Relaxed point defects in MgHg4Se5 (I-4m2)

Each is one defect in a periodic cell, named by the atoms that it adds and removes. Nearby atoms may have rearranged, and its site needn't be the most stable one. Unless it was free, the lattice is the bulk crystal's, which may come from another functional.

One interstitial S atom (Hg20Mg5SSe25, charge +2), loosely relaxed in r2SCAN+rVV10:
51
Lattice="8.6445 4.3223 0 4.3223 -8.6445 0 2.1611 2.1611 -15.1893" pbc="T T T"
Mg 10.763 -2.195 -15.184
Mg 15.105 -2.155 -15.17
Mg 10.807 2.143 -15.147
Se 6.386 0.027 -13.886
Se 6.457 -4.297 -13.849
Se 10.861 -4.326 -13.801
Se 10.866 -0.034 -13.845
Se 10.8 4.327 -13.829
Hg 8.613 0.029 -12.485
Hg 8.655 -4.377 -12.361
Hg 13.001 -0.068 -12.256
Hg 4.282 0.002 -12.245
Hg 8.677 4.385 -12.209
Se 8.645 -2.124 -10.909
Se 8.68 2.121 -10.815
Se 4.323 -2.181 -10.743
Se 4.292 2.186 -10.719
Se 13.065 -2.135 -10.598
Hg 6.524 -1.969 -9.352
Hg 10.73 -1.875 -9.407
Hg 6.53 2.172 -9.33
Hg 10.8 2.349 -9.281
Hg 6.569 -6.48 -9.02
S 7.198 -4.114 -7.934
Se 11.002 -4.214 -7.839
Se 6.421 0.056 -7.651
Se 10.632 0.132 -7.696
Se 2.214 0.013 -7.546
Hg 9.48 -5.264 -6.174
Hg 4.374 -0.356 -6.059
Hg 8.663 3.955 -6.144
Hg 8.504 -0.163 -6.047
Se 6.612 -3.514 -5.923
Hg 3.51 -4.207 -5.644
Se 8.499 -2.48 -4.757
Se 12.842 -2.272 -4.744
Se 8.647 2 -4.461
Se 4.244 1.884 -4.419
Se 4.177 -2.162 -4.203
Hg 6.22 -6.239 -3.127
Hg 6.472 2.103 -2.966
Hg 11.143 -2.284 -2.776
Hg 6.584 -2.109 -2.818
Hg 1.974 -1.992 -2.642
Se 10.726 -0.048 -1.464
Se 10.766 -4.417 -1.377
Se 6.437 -4.323 -1.378
Se 2.095 0.252 -1.399
Se 6.486 0.011 -1.337
Mg 4.238 -4.304 -0.032
Mg 4.267 0.036 -0.031

One interstitial S atom (Hg20Mg5SSe25, charge +4), loosely relaxed in r2SCAN+rVV10:
51
Lattice="8.6445 4.3223 0 4.3223 -8.6445 0 2.1611 2.1611 -15.1893" pbc="T T T"
Se 6.685 -4.304 -13.883
Se 10.844 -4.303 -13.795
Se 6.545 0.061 -13.76
Se 10.848 0.052 -13.794
Se 10.732 4.316 -13.825
Hg 13.155 0.408 -12.572
Hg 4.286 0.513 -12.537
Hg 8.721 -0.277 -12.365
Hg 8.769 -3.805 -12.291
Hg 8.647 4.795 -12.319
Se 4.403 -1.858 -10.903
Se 12.895 -1.778 -10.771
Se 4.083 2.439 -10.789
Se 8.653 -1.999 -10.44
Se 8.604 2.509 -10.368
Hg 11.233 1.441 -9.497
Hg 6.25 -6.968 -9.358
Hg 6.269 -2.642 -9.289
Hg 10.966 -2.602 -9.226
Hg 5.671 1.435 -9.174
S 8.609 2.945 -8.206
Se 6.723 -4.641 -7.731
Se 10.89 -0.269 -7.67
Se 11.031 -4.621 -7.633
Se 6.426 -0.343 -7.594
Se 1.825 -0.237 -7.637
Hg 4.54 -4.141 -6.409
Hg 8.703 0.126 -6.316
Hg 8.294 -4.077 -5.711
Hg 4.704 0.001 -5.614
Hg 8.649 4.441 -4.976
Se 4.278 -2.3 -4.533
Se 8.701 -1.907 -4.495
Se 4.213 2.243 -4.491
Se 4.336 -6.115 -4.432
Se 8.584 2.01 -4.442
Hg 6.471 -2.181 -3.004
Hg 2.132 -2.228 -2.9
Hg 6.325 2.191 -2.876
Hg 6.411 -6.455 -2.753
Hg 10.833 -2.056 -2.84
Se 6.46 -0.01 -1.456
Se 10.852 -4.267 -1.424
Se 6.567 -4.23 -1.355
Se 2.212 -0.044 -1.398
Se 10.808 0.047 -1.259
Mg 4.388 -4.26 -0.021
Mg 8.733 -4.294 -0.004
Mg 0.039 -0.023 -0.05
Mg 4.375 0.022 -0.021
Mg 8.566 0.01 -0.045

One interstitial S atom (Hg20Mg5SSe25, charge -1, atomic moments summing to 0.7 μB), relaxed in r2SCAN+rVV10:
51
Lattice="8.6445 4.3223 0 4.3223 -8.6445 0 2.1611 2.1611 -15.1893" pbc="T T T"
Mg 6.657 2.141 -15.093
Mg 10.595 2.17 -15.092
Se 10.685 -4.191 -13.872
Se 6.342 -0.177 -13.856
Se 10.953 -0.141 -13.875
Se 6.48 -4.324 -13.821
Se 10.922 4.478 -13.841
S 8.624 2.128 -13.623
Hg 8.63 -4.268 -12.266
Hg 8.66 -0.03 -12.28
Hg 4.317 -0.001 -12.161
Hg 12.991 -0.042 -12.237
Hg 8.646 4.286 -12.249
Se 4.224 -2.201 -10.66
Se 12.993 -2.241 -10.71
Se 8.599 -2.097 -10.694
Se 4.434 2.215 -10.677
Se 8.673 2.137 -10.392
Hg 6.568 -6.49 -9.233
Hg 10.801 -2.147 -9.209
Hg 6.389 -2.049 -9.178
Hg 6.533 2.164 -8.963
Hg 10.783 2.2 -8.914
Se 6.434 -4.296 -7.7
Se 10.764 -4.236 -7.557
Se 10.871 -0.072 -7.56
Se 6.435 -0.027 -7.479
Se 2.224 0.114 -7.536
Hg 8.533 -4.314 -6.12
Hg 8.688 -0.025 -6.055
Hg 8.642 4.421 -6.095
Hg 4.39 -4.44 -6.017
Hg 4.301 -0.051 -5.877
Se 8.767 2.207 -4.613
Se 4.219 -2.265 -4.495
Se 8.658 -2.194 -4.539
Se 4.286 2.221 -4.535
Se 4.338 -6.509 -4.4
Hg 6.569 2.197 -3.172
Hg 6.447 -2.136 -3.073
Hg 6.541 -6.485 -2.866
Hg 10.751 -2.151 -2.907
Hg 2.112 -2.165 -2.818
Se 6.461 0.059 -1.68
Se 10.867 -4.378 -1.465
Se 6.433 -4.258 -1.434
Se 2.286 0.014 -1.338
Se 10.648 -0.03 -1.343
Mg 8.66 -4.329 -0.155
Mg 4.381 -8.579 -0.073
Mg 4.24 -4.402 -0.09

One interstitial S atom (Hg20Mg5SSe25, charge +1, atomic moments summing to 0.7 μB), loosely relaxed in r2SCAN+rVV10:
51
Lattice="8.6445 4.3223 0 4.3223 -8.6445 0 2.1611 2.1611 -15.1893" pbc="T T T"
Mg 6.486 -6.479 -15.183
Mg 6.529 -2.162 -15.177
Mg 10.796 -2.183 -15.188
Se 10.881 0.007 -13.877
Se 6.496 -4.324 -13.816
Se 10.827 -4.349 -13.839
Se 6.506 0.005 -13.831
Se 10.774 4.323 -13.835
Hg 4.311 0.002 -12.355
Hg 8.722 0.154 -12.387
Hg 8.68 -4.41 -12.295
Hg 13.002 -0.094 -12.264
Hg 8.639 4.282 -12.259
Se 8.752 -2.097 -10.939
Se 4.247 -2.174 -10.796
Se 12.89 -2.205 -10.693
Se 4.309 2.107 -10.74
Se 8.637 2.162 -10.667
Hg 6.524 -1.799 -9.606
Hg 6.4 -6.569 -9.213
Hg 10.678 -2.1 -9.167
Hg 6.425 2.173 -9.173
Hg 10.817 2.304 -9.164
S 7.043 -4.203 -8.417
Se 6.508 -0.008 -7.659
Se 10.817 -4.292 -7.637
Se 10.789 0.062 -7.649
Se 2.172 0.06 -7.548
Se 6.387 -3.609 -6.457
Hg 4.398 -0.165 -6.093
Hg 8.65 -0.123 -6.081
Hg 8.636 4.14 -6.076
Hg 3.956 -4.648 -5.834
Hg 9.123 -4.45 -5.663
Se 4.18 -2.22 -4.465
Se 4.291 1.979 -4.451
Se 8.579 2.043 -4.502
Se 12.848 -2.419 -4.367
Se 8.689 -2.156 -4.385
Hg 6.404 -6.437 -2.95
Hg 6.368 -2.171 -2.986
Hg 2.018 -2.068 -2.893
Hg 6.445 2.094 -2.886
Hg 10.739 -2.143 -2.699
Se 6.498 -4.315 -1.4
Se 6.513 -0.065 -1.372
Se 2.162 0.047 -1.357
Se 10.801 -4.396 -1.344
Se 10.851 0.081 -1.348
Mg 4.341 -0.015 -0.027
Mg 8.679 0.013 -0.019

One interstitial S atom (Hg20Mg5SSe25, charge +3, atomic moments summing to 0.7 μB), loosely relaxed in r2SCAN+rVV10:
51
Lattice="8.6445 4.3223 0 4.3223 -8.6445 0 2.1611 2.1611 -15.1893" pbc="T T T"
Mg 6.428 -2.124 -15.183
Mg 2.16 2.15 -15.152
Mg 10.812 2.125 -15.129
Se 6.443 -4.304 -13.846
Se 10.863 -4.331 -13.824
Se 10.855 -0.051 -13.829
Se 6.403 0.034 -13.836
Se 10.814 4.313 -13.812
Hg 8.653 -4.353 -12.417
Hg 8.629 0.008 -12.444
Hg 12.993 -0.059 -12.262
Hg 4.291 -0.04 -12.226
Hg 8.67 4.377 -12.245
Se 8.651 -2.159 -10.868
Se 8.72 2.127 -10.81
Se 4.281 2.201 -10.753
Se 4.278 -2.212 -10.705
Se 12.945 -2.147 -10.626
Hg 6.509 -1.876 -9.414
Hg 6.531 2.303 -9.442
Hg 10.679 -1.924 -9.264
Hg 6.483 -6.501 -9.209
Hg 10.78 2.439 -9.208
S 7.275 -4.109 -7.992
Se 11.088 -4.238 -7.782
Se 6.293 0.126 -7.74
Se 10.556 0.162 -7.689
Se 2.221 0.122 -7.532
Hg 8.344 -0.07 -6.177
Hg 9.602 -5.269 -6.087
Hg 8.771 3.931 -6.05
Se 6.625 -3.671 -6.008
Hg 4.353 -0.32 -6.016
Hg 3.428 -4.236 -5.655
Se 8.359 -2.48 -4.896
Se 12.867 -2.259 -4.736
Se 4.29 1.888 -4.369
Se 8.661 1.933 -4.435
Se 4.201 -2.202 -4.255
Hg 6.244 -6.271 -3.088
Hg 6.515 2.1 -2.885
Hg 6.56 -2.138 -2.824
Hg 11.231 -2.242 -2.728
Hg 2.017 -2.02 -2.646
Se 10.794 -4.391 -1.374
Se 6.451 -4.329 -1.368
Se 10.753 -0.038 -1.417
Se 2.109 0.223 -1.404
Se 6.505 -0.031 -1.331
Mg 8.624 -4.353 -0.007
Mg 4.282 0.017 -0.031

One interstitial P atom (Hg20Mg5PSe25, charge -3), loosely relaxed in r2SCAN+rVV10:
51
Lattice="8.6445 4.3223 0 4.3223 -8.6445 0 2.1611 2.1611 -15.1893" pbc="T T T"
Mg 6.532 -2.239 -15.182
Mg 10.836 2.134 -15.186
Mg 6.483 2.148 -15.064
Se 10.958 4.374 -13.977
Se 10.772 -4.239 -13.912
Se 6.381 -0.086 -13.865
Se 10.784 -0.042 -13.882
Se 6.532 -4.323 -13.727
Hg 8.75 4.386 -12.51
Hg 8.588 0.006 -12.34
Hg 12.906 -0.016 -12.283
Hg 8.756 -4.322 -12.187
Hg 4.309 -0.019 -12.153
Se 8.558 2.248 -11.117
Se 13.024 -2.204 -10.813
Se 8.592 -2.12 -10.755
Se 4.131 -2.211 -10.719
Se 4.447 2.166 -10.689
Hg 6.503 -6.416 -9.201
Hg 6.391 -2.259 -9.24
Hg 10.834 -2.174 -9.214
Hg 10.672 2.247 -9.084
Hg 6.55 2.043 -9.042
P 8.633 2.12 -7.651
Se 6.455 -4.329 -7.573
Se 10.562 -4.199 -7.639
Se 6.145 -0.314 -7.572
Se 11.098 -0.139 -7.641
Se 2.489 0.266 -7.566
Hg 8.605 0.088 -6.229
Hg 8.733 4.147 -6.205
Hg 8.577 -4.253 -6.017
Hg 4.373 -4.371 -5.936
Hg 4.336 0.021 -5.705
Se 4.362 -6.7 -4.565
Se 8.6 -1.979 -4.546
Se 4.214 -2.25 -4.31
Se 4.427 2.292 -4.331
Se 8.703 2.126 -4.143
Hg 10.811 -2.171 -3.132
Hg 6.475 -6.519 -3.015
Hg 6.48 -2.053 -2.989
Hg 6.588 2.204 -2.716
Hg 2.106 -2.208 -2.6
Se 6.441 -4.3 -1.466
Se 10.798 -4.186 -1.314
Se 10.855 -0.194 -1.3
Se 2.222 0.096 -1.282
Se 6.454 -0.028 -1.239
Mg 8.578 -4.293 -0.11
Mg 4.343 -8.547 -0.022

One interstitial P atom (Hg20Mg5PSe25, charge -1), loosely relaxed in r2SCAN+rVV10:
51
Lattice="8.6445 4.3223 0 4.3223 -8.6445 0 2.1611 2.1611 -15.1893" pbc="T T T"
Mg 10.766 -2.146 -15.177
Mg 2.179 2.145 -15.146
Se 10.827 -4.332 -13.859
Se 6.556 -0.028 -13.879
Se 6.483 -4.31 -13.837
Se 10.881 0.021 -13.829
Se 10.861 4.28 -13.82
Hg 8.676 -4.369 -12.295
Hg 4.432 -0.171 -12.31
Hg 8.722 -0.08 -12.299
Hg 8.672 4.368 -12.31
Hg 13.008 0.076 -12.204
Se 4.427 2.055 -10.856
Se 8.493 -2.203 -10.773
Se 8.651 2.157 -10.833
Se 13.052 -2.139 -10.732
Se 4.406 -2.164 -10.571
Hg 10.727 -2.285 -9.423
Hg 6.605 -6.237 -9.234
Hg 6.498 2.189 -9.23
Hg 10.747 2.417 -9.239
Hg 6.45 -2.147 -8.722
P 7.232 -4.297 -7.863
Se 10.23 0.027 -7.949
Se 11.353 -4.282 -7.768
Se 2.244 0.161 -7.647
Se 6.391 0.16 -7.502
Hg 3.739 -4.443 -6.753
Hg 9.233 -4.105 -6.291
Se 6.063 -4.806 -6.024
Hg 8.507 0.034 -5.824
Hg 4.252 0.123 -5.839
Hg 8.971 4.454 -5.813
Se 4.061 -2.198 -4.645
Se 8.692 -2.219 -4.471
Se 4.296 2.381 -4.515
Se 8.592 2.22 -4.394
Se 12.761 -2.161 -4.272
Hg 6.283 -2.34 -3.303
Hg 6.403 -6.507 -2.926
Hg 2.148 -2.105 -2.87
Hg 6.331 2.04 -2.93
Hg 10.714 -2.3 -2.673
Se 6.497 -0.177 -1.503
Se 6.496 -4.277 -1.43
Se 10.792 -4.491 -1.251
Se 2.191 0.027 -1.297
Se 10.787 0.012 -1.349
Mg 4.346 -4.339 -0.059
Mg 8.597 -0.004 -0.055
Mg 4.41 -0.017 -0.042

One interstitial P atom (Hg20Mg5PSe25, charge +1), loosely relaxed in r2SCAN+rVV10:
51
Lattice="8.6445 4.3223 0 4.3223 -8.6445 0 2.1611 2.1611 -15.1893" pbc="T T T"
Mg 6.556 -1.98 -15.156
Se 10.851 0.066 -14.002
Se 6.507 -4.2 -13.859
Se 10.817 -4.19 -13.888
Se 10.781 4.417 -13.883
Se 6.374 0.262 -13.763
P 8.506 1.055 -12.794
Hg 8.688 -4.497 -12.406
Hg 12.925 0.01 -12.433
Hg 8.65 4.691 -12.337
Hg 4.123 -0.076 -12.16
Hg 8.631 -0.905 -11.466
Se 8.383 2.467 -10.801
Se 4.246 -2.237 -10.725
Se 12.953 -1.966 -10.658
Se 4.241 2.096 -10.71
Se 8.572 -2.951 -10.146
Hg 10.636 2.192 -9.307
Hg 6.474 -6.397 -9.078
Hg 10.944 -2.246 -8.984
Hg 6.283 2.197 -9.049
Hg 6.172 -2.211 -8.931
Se 2.069 -0.013 -7.684
Se 10.692 0.058 -7.708
Se 6.461 0.017 -7.591
Se 10.856 -4.377 -7.451
Se 6.38 -4.364 -7.418
Hg 4.219 0.053 -6.13
Hg 4.105 -4.268 -6.033
Hg 8.636 -4.253 -5.988
Hg 8.639 0 -6.028
Hg 8.727 4.314 -5.912
Se 4.265 -2.087 -4.555
Se 4.228 -6.428 -4.512
Se 8.654 -2.107 -4.454
Se 8.65 2.135 -4.467
Se 4.267 2.175 -4.533
Hg 6.403 -6.364 -3.021
Hg 6.417 -2.076 -3.027
Hg 6.426 2.176 -3.012
Hg 2.172 -2.093 -2.929
Hg 10.793 -2.077 -2.846
Se 2.137 0.118 -1.46
Se 10.833 -4.314 -1.44
Se 6.457 -4.221 -1.443
Se 6.48 0.047 -1.421
Se 10.884 0.117 -1.34
Mg 8.646 -4.242 -0.152
Mg 4.336 -8.527 -0.06
Mg 8.66 0.097 -0.089
Mg 4.292 0.169 -0.127

One interstitial P atom (Hg20Mg5PSe25, charge +3), loosely relaxed in r2SCAN+rVV10:
51
Lattice="8.6445 4.3223 0 4.3223 -8.6445 0 2.1611 2.1611 -15.1893" pbc="T T T"
Mg 6.487 -2.18 -15.181
Mg 10.713 -2.188 -15.153
Mg 2.197 2.095 -15.187
Se 6.338 -4.372 -13.832
Se 10.841 -4.377 -13.772
Se 6.615 0.001 -13.824
Se 10.688 -0.021 -13.758
Se 10.797 4.246 -13.756
Hg 8.549 -4.649 -12.522
Hg 4.435 -0.515 -12.523
Hg 12.818 -0.467 -12.327
Hg 8.654 4.604 -12.301
Hg 8.619 -0.121 -12.047
Se 4.234 1.887 -10.886
Se 4.611 -2.435 -10.768
Se 8.663 -2.44 -10.791
Se 12.923 -2.254 -10.434
Se 8.676 2.01 -10.353
Hg 5.979 2.972 -9.44
Hg 6.659 -5.915 -9.324
Hg 6.726 -1.638 -9.229
Hg 10.57 -1.621 -9.223
Hg 2.959 -1.455 -9.187
P 8.673 1.511 -8.139
Se 6.288 -3.987 -7.662
Se 10.718 -3.96 -7.634
Se 6.813 0.331 -7.584
Se 2.24 0.387 -7.636
Se 10.58 0.385 -7.622
Hg 8.639 3.814 -6.547
Hg 8.474 -4.526 -6.328
Hg 4.638 -4.643 -5.708
Hg 3.931 -0.045 -5.665
Hg 8.605 -0.061 -5.007
Se 12.887 -2.551 -4.601
Se 4.367 -2.285 -4.502
Se 4.316 2.236 -4.492
Se 8.693 -2.479 -4.435
Se 8.662 2.353 -4.337
Hg 6.358 -6.526 -3.029
Hg 6.541 -2.238 -2.87
Hg 10.89 -2.164 -2.868
Hg 2.302 -2.155 -2.817
Hg 6.409 2.282 -2.816
Se 6.488 -0.007 -1.462
Se 6.44 -4.437 -1.398
Se 2.197 0.027 -1.354
Se 10.788 -0.02 -1.344
Se 10.775 -4.293 -1.245
Mg 8.59 -0.051 -0.007
Mg 4.378 -0.011 -0.033

One interstitial P atom (Hg20Mg5PSe25, charge -2, atomic moments summing to 0.6 μB), loosely relaxed in r2SCAN+rVV10:
51
Lattice="8.6445 4.3223 0 4.3223 -8.6445 0 2.1611 2.1611 -15.1893" pbc="T T T"
Mg 10.793 2.039 -15.151
Mg 6.501 -2.075 -15.072
Se 10.695 -4.335 -14.805
Se 10.726 4.275 -13.873
Se 6.532 -4.333 -13.817
Se 10.888 -0.076 -13.718
Se 6.453 0.022 -13.634
Hg 8.811 -4.446 -12.575
Hg 8.481 4.242 -12.612
Hg 8.727 -0.192 -12.064
Hg 4.178 -0.146 -12.149
Hg 13.064 -0.137 -12.078
P 10.831 -4.331 -11.207
Se 8.993 2.014 -10.661
Se 8.301 -2.265 -10.562
Se 4.283 -2.245 -10.566
Se 4.114 1.957 -10.582
Se 13.234 -2.149 -10.481
Hg 6.589 2.255 -9.604
Hg 10.746 -2.285 -9.502
Hg 6.318 -1.647 -8.959
Hg 6.603 -6.137 -8.761
Hg 10.876 2.086 -8.8
Se 10.853 -4.324 -7.563
Se 10.855 -0.259 -7.587
Se 2.009 0.069 -7.503
Se 6.344 0.452 -7.474
Se 6.664 -3.976 -7.368
Hg 8.635 0.065 -6.232
Hg 4.432 -4.525 -6.133
Hg 4.092 0.317 -5.963
Hg 8.945 -4.366 -5.831
Hg 8.477 4.41 -5.837
Se 4.173 -2.141 -4.744
Se 8.674 -2.042 -4.522
Se 8.534 2.11 -4.475
Se 4.557 -6.437 -4.319
Se 4.254 2.242 -4.196
Hg 6.323 -2.137 -3.333
Hg 2.125 -2.421 -3.128
Hg 10.89 -1.999 -3.107
Hg 6.495 2.084 -2.706
Hg 6.586 -6.515 -2.308
Se 10.885 -4.18 -1.503
Se 6.358 -4.057 -1.431
Se 2.081 -0.307 -1.423
Se 6.554 -0.226 -1.43
Se 10.83 -0.017 -1.276
Mg 8.66 -4.13 -0.249
Mg 4.32 -0.237 -0.159
Mg 12.94 -4.329 -0.026

One interstitial P atom (Hg20Mg5PSe25, atomic moments summing to 0.6 μB), loosely relaxed in r2SCAN+rVV10:
51
Lattice="8.6445 4.3223 0 4.3223 -8.6445 0 2.1611 2.1611 -15.1893" pbc="T T T"
Mg 6.504 -6.455 -15.143
Se 10.845 -4.328 -13.856
Se 6.569 -0.022 -13.9
Se 10.836 4.302 -13.853
Se 6.514 -4.289 -13.805
Se 10.88 -0.011 -13.832
Hg 4.416 -0.074 -12.392
Hg 8.711 -4.228 -12.267
Hg 8.72 -0.027 -12.309
Hg 8.68 4.37 -12.3
Hg 13.012 0.068 -12.234
Se 4.43 2.118 -10.904
Se 8.629 2.171 -10.804
Se 4.339 -2.112 -10.681
Se 8.586 -2.113 -10.707
Se 13.067 -2.13 -10.725
Hg 6.645 -6.52 -9.269
Hg 10.818 -2.264 -9.334
Hg 6.466 2.089 -9.232
Hg 10.742 2.221 -9.245
Hg 6.352 -2.373 -8.969
P 7.208 -4.43 -7.982
Se 10.529 -0.026 -7.776
Se 11.14 -4.36 -7.726
Se 2.199 0.01 -7.642
Se 6.401 -0.03 -7.648
Se 6.125 -4.879 -6.12
Hg 9.134 -4.239 -6.092
Hg 3.703 -3.862 -6.096
Hg 8.477 0.082 -6.008
Hg 4.312 0.215 -6.036
Hg 8.836 4.444 -5.914
Se 8.633 -2.144 -4.539
Se 8.58 2.206 -4.47
Se 12.753 -2.11 -4.407
Se 4.107 -1.924 -4.398
Se 4.354 2.282 -4.431
Hg 6.381 -2.329 -3.148
Hg 6.354 -6.515 -3.008
Hg 10.655 -2.261 -2.809
Hg 1.961 -2.132 -2.778
Hg 6.433 2.042 -2.847
Se 6.509 -4.344 -1.432
Se 6.521 -0.161 -1.438
Se 10.804 -0.025 -1.362
Se 10.826 -4.406 -1.316
Se 2.171 0.06 -1.326
Mg 4.358 -4.343 -0.057
Mg 8.643 -4.325 -0.014
Mg 4.387 -0.005 -0.045
Mg 8.634 -0.024 -0.021

One interstitial P atom (Hg20Mg5PSe25, charge +2, atomic moments summing to 0.6 μB), loosely relaxed in r2SCAN+rVV10:
51
Lattice="8.6445 4.3223 0 4.3223 -8.6445 0 2.1611 2.1611 -15.1893" pbc="T T T"
Mg 6.532 -6.425 -15.156
Mg 6.574 -2.192 -15.184
Mg 6.525 2.144 -15.171
Mg 10.831 2.194 -15.157
Se 10.838 -4.296 -13.882
Se 10.81 -0.015 -13.852
Se 6.587 -0.039 -13.819
Se 10.826 4.361 -13.808
Se 6.552 -4.297 -13.742
Hg 4.384 -0.116 -12.345
Hg 12.952 -0.107 -12.338
Hg 8.606 4.111 -12.326
Hg 8.718 -4.26 -12.23
Hg 8.712 -0.289 -12.218
Se 13.004 -2.263 -10.774
Se 8.677 2.028 -10.759
Se 4.618 2.109 -10.815
Se 4.325 -2.244 -10.74
Se 8.956 -2.263 -10.494
Hg 6.708 -6.603 -9.643
Hg 6.607 -1.851 -9.576
Hg 10.824 2.499 -9.278
Hg 6.688 2.146 -9.04
Hg 11.375 -1.982 -8.761
Se 10.329 0.21 -7.742
Se 10.692 -4.305 -7.582
Se 6.204 -0.059 -7.642
Se 1.902 0.175 -7.604
Se 6.184 -4.395 -7.523
P 4.858 -6.115 -6.862
Hg 8.38 -4.69 -6.197
Hg 3.32 -3.442 -6.015
Hg 3.959 0.027 -6.049
Hg 8.183 -0.05 -5.984
Hg 8.219 3.82 -5.89
Se 4.439 -6.37 -4.656
Se 8.732 -2.316 -4.738
Se 4.577 2.084 -4.482
Se 4.494 -2.012 -4.369
Se 8.849 1.95 -4.316
Hg 6.668 -6.429 -3.137
Hg 10.599 -1.994 -2.974
Hg 6.929 -2.267 -2.868
Hg 2.442 -2.015 -2.677
Hg 6.69 2.159 -2.733
Se 10.92 -4.196 -1.465
Se 6.555 -4.395 -1.405
Se 6.527 -0.092 -1.388
Se 10.868 0.021 -1.352
Se 2.196 0.182 -1.351
Mg 8.754 -4.318 -0.071

One interstitial Fe atom (FeHg20Mg5Se25, charge +2, atomic moments summing to 3.7 μB), relaxed in r2SCAN+rVV10:
51
Lattice="8.6445 4.3223 0 4.3223 -8.6445 0 2.1611 2.1611 -15.1893" pbc="T T T"
Mg 6.499 -2.151 -15.154
Se 10.707 -4.307 -13.92
Se 10.919 4.322 -13.929
Se 6.499 -4.341 -13.8
Se 6.474 0.031 -13.786
Se 10.84 0.012 -13.775
Hg 8.658 4.271 -12.682
Hg 8.652 -0.091 -12.337
Hg 13.014 -0.066 -12.256
Hg 8.65 -4.309 -12.244
Hg 4.316 -0.066 -12.235
Se 4.304 2.141 -10.751
Se 12.987 -2.386 -10.742
Se 4.319 -2.228 -10.716
Se 8.647 -2.145 -10.694
Se 8.63 2.351 -10.731
Hg 6.53 -6.47 -9.173
Hg 6.467 -2.135 -9.198
Hg 10.8 -2.09 -9.196
Hg 10.828 2.017 -9.201
Hg 6.4 2.117 -9.205
Fe 8.655 4.243 -8.935
Se 6.53 -4.315 -7.676
Se 10.906 -4.325 -7.597
Se 2.093 -0.043 -7.602
Se 6.453 0.002 -7.649
Se 10.814 -0.028 -7.584
Hg 4.394 -4.336 -6.128
Hg 8.607 -0.03 -6.115
Hg 8.428 -4.28 -5.877
Hg 4.523 -0.066 -5.872
Hg 8.674 4.3 -5.736
Se 4.349 -6.408 -4.481
Se 4.271 -2.241 -4.504
Se 8.665 -2.116 -4.482
Se 8.622 2.049 -4.468
Se 4.33 2.155 -4.511
Hg 6.447 -2.163 -2.972
Hg 6.507 -6.459 -2.905
Hg 2.117 -2.202 -2.898
Hg 10.84 -2.171 -2.927
Hg 6.464 2.151 -2.89
Se 6.468 -4.293 -1.392
Se 10.805 -4.32 -1.389
Se 2.175 -0.006 -1.438
Se 6.495 -0.031 -1.388
Se 10.849 -0.032 -1.373
Mg 4.348 -8.613 -0.062
Mg 4.318 -0.016 -0.052
Mg 8.63 -4.269 -0.041
Mg 8.674 -0.034 -0.049

One interstitial Fe atom (FeHg20Mg5Se25, charge +4, atomic moments summing to 3.7 μB), relaxed in r2SCAN+rVV10:
51
Lattice="8.6445 4.3223 0 4.3223 -8.6445 0 2.1611 2.1611 -15.1893" pbc="T T T"
Mg 6.513 -2.147 -15.177
Se 10.85 4.323 -13.854
Se 6.536 -4.337 -13.804
Se 10.746 -4.291 -13.849
Se 6.437 0.037 -13.797
Se 10.785 0.012 -13.782
Hg 13.006 0.22 -12.453
Hg 8.643 4.338 -12.527
Hg 8.594 -0.234 -12.402
Hg 4.297 -0.07 -12.254
Hg 8.673 -4.291 -12.233
Se 4.291 2.144 -10.767
Se 4.294 -2.194 -10.672
Se 8.588 -2.157 -10.655
Se 12.946 -2.321 -10.594
Se 8.583 2.331 -10.605
Hg 6.605 -6.402 -9.141
Hg 6.422 -2.142 -9.145
Hg 10.674 -1.985 -9.127
Hg 10.837 1.977 -9.143
Hg 6.278 2.106 -9.119
Fe 8.616 4.324 -9.141
Se 1.974 -0.019 -7.675
Se 6.533 -4.294 -7.612
Se 10.947 -4.3 -7.647
Se 6.446 -0.01 -7.597
Se 10.808 -0.001 -7.471
Hg 4.425 -4.327 -6.049
Hg 8.581 -0.002 -6.031
Hg 8.466 -4.258 -5.852
Hg 4.551 -0.055 -5.814
Hg 8.657 4.319 -5.741
Se 4.229 -2.221 -4.465
Se 4.29 2.17 -4.498
Se 4.308 -6.415 -4.448
Se 8.642 -2.106 -4.445
Se 8.604 2.098 -4.436
Hg 6.456 -6.46 -2.887
Hg 6.407 -2.16 -2.94
Hg 10.796 -2.127 -2.882
Hg 6.421 2.176 -2.888
Hg 2.078 -2.174 -2.844
Se 6.493 -4.293 -1.387
Se 10.818 -4.302 -1.395
Se 2.18 0.019 -1.401
Se 6.479 -0.005 -1.406
Se 10.822 -0.002 -1.333
Mg 8.661 -4.289 -0.035
Mg 0.018 0.008 -0.038
Mg 4.336 0.018 -0.025
Mg 8.627 -0.008 -0.031
